Relaxed structures from a DFT study of Mg on Si's site next to Mg on Si's site in SiO2 (P3221)

They can include metastable forms, forms that only their symmetry keeps from distorting, and reference structures, such as a clean host or a free molecule. Many lattices were held, and may come from another functional. Learned potentials proposed many of the starting structures, and made any amorphous part.

A supercell with the defect (2 Mg, 96 O and 46 Si atoms, charge -2), relaxed in r2SCAN:
144
Lattice="-12.2981 4.2602 0 -2.4596 -12.7805 0 7.3788 4.2602 10.8321" pbc="T T T"
Si -8.576 2.297 0.031
Si -5.926 -10.515 0.085
O -11.371 -5.646 0.349
O -10.275 -6.629 0.612
O -9.596 -1.796 0.639
O -7.062 2.49 0.593
O -4.426 -10.372 0.664
O -4.678 -1.762 0.676
O -12.009 2.415 0.684
O -2.428 -6.055 0.825
O -5.002 -6.715 0.881
O -7.618 -6.067 1.02
O -7.139 -2.577 1.11
O -2.202 -2.577 1.055
O -12.124 -2.408 1.058
O -9.538 1.778 1.233
O -4.547 1.841 1.224
O -1.789 -10.773 1.433
Si -3.332 -10.739 1.844
Si -6.289 -6.512 1.821
Si -1.239 -6.541 1.806
Si -8.589 -2.321 1.795
Si -3.601 -2.243 1.784
Si -6.06 2.027 1.775
Si -11.017 1.925 1.868
Mg -11.959 -6.384 2.101
O -9.148 -3.68 2.433
O -11.51 0.475 2.411
O -6.58 0.631 2.4
O -9.23 4.561 2.402
O -1.579 -7.96 2.483
O -6.583 -7.933 2.517
O -4.132 -3.574 2.52
O -1.432 0.641 2.481
O -5.984 -5.394 2.943
O -8.429 -1.166 2.925
O -3.403 -1.064 2.869
O -3.578 -9.604 3.002
O -1.115 -5.45 3.01
O -6.063 3.136 2.953
O 1.195 -1.354 3.153
O -11.142 -5.287 3.349
Si -7.595 -8.518 3.632
Si -2.572 -8.517 3.627
Si -0.175 -4.287 3.614
Si -5.091 -4.248 3.632
Si -7.506 -0.008 3.562
Si -2.461 0.051 3.568
Si -10.087 4.108 3.623
Si -10.057 -4.227 3.69
O -8.507 -7.335 4.229
O -3.428 -7.276 4.196
O -1.098 -3.079 4.171
O -8.45 1.11 4.245
O -3.43 1.188 4.195
O -6.081 -3.147 4.267
O -10.728 -2.887 4.324
O 1.345 1.099 4.265
O -6.525 -0.61 4.698
O -1.704 -9.16 4.825
O -4.164 -4.859 4.809
O -8.969 -4.777 4.792
O -1.625 -0.6 4.792
O -4.227 3.631 4.803
O 0.698 -4.786 4.884
O -9.209 3.57 4.885
Si -8.52 -6.196 5.381
Si -3.575 -6.234 5.415
Si -6.103 -1.996 5.408
Si -1.114 -2.008 5.389
Si -8.544 2.222 5.422
Si 1.297 2.22 5.423
Si -3.606 2.267 5.386
Si 1.325 -6.134 5.526
O -7.025 -6.051 5.982
O -4.624 -1.848 6.028
O -7.058 2.569 5.965
O -2.16 -5.952 6.138
O 0.338 -1.824 6.068
O 2.723 2.489 6.117
O -2.173 2.6 6.05
O -9.6 -1.526 6.29
O -4.586 -6.884 6.491
O -2.131 -2.523 6.533
O -4.622 1.695 6.514
O 0.286 -6.766 6.605
O 2.81 -2.592 6.62
O -7.151 -2.392 6.554
O 0.27 1.739 6.585
O -7.047 6.098 6.571
Si -6.041 -6.615 7.134
Si -6.091 1.989 7.129
Si -3.603 -2.358 7.18
Si 1.354 -2.283 7.242
Si -1.189 2.025 7.2
Si 3.793 2.038 7.224
Si -1.152 -6.502 7.282
Si -8.53 -2.139 7.346
O -6.753 0.637 7.671
O -1.802 0.642 7.741
O -4.16 4.776 7.716
O -4.032 -3.788 7.782
O -1.726 -7.875 7.908
O 3.232 -7.827 7.884
O 0.804 -3.624 7.941
O 3.322 0.64 7.878
O -5.923 -5.571 8.333
O -3.557 -1.207 8.323
O -6.002 3.061 8.345
O 1.428 -1.106 8.357
O -1.1 3.102 8.406
O 3.855 3.155 8.393
O -1.009 -5.427 8.478
O 3.896 -5.371 8.576
Si -5.097 -4.301 8.935
Si -2.67 -0.01 8.942
Si -5.055 4.223 8.939
Si 2.348 -8.499 9.05
Si 2.322 0.069 9.005
Si -7.525 0.187 9.047
Si -0.077 -4.278 9.124
Si -0.206 4.275 9.067
O -6.078 -3.155 9.331
O 3.725 -2.896 9.502
O -3.578 1.138 9.611
O 1.356 1.225 9.588
O -5.961 5.387 9.594
O -1.159 5.389 9.722
O 1.416 -7.397 9.767
O -1.036 -3.172 9.787
O -1.579 -0.576 9.996
O -4.088 3.649 10.094
O -4.189 -4.891 10.159
O 0.925 -4.878 10.243
O -6.523 -0.071 10.218
O 5.759 3.612 10.171
O 0.733 3.668 10.238
O 3.205 -0.462 10.251
Mg -5.877 -1.784 10.55
Si -1.437 -1.967 10.786
Si 3.6 -1.938 10.792
Si 6.248 2.211 10.794
Si -3.658 2.251 10.778
Si 1.257 2.263 10.829
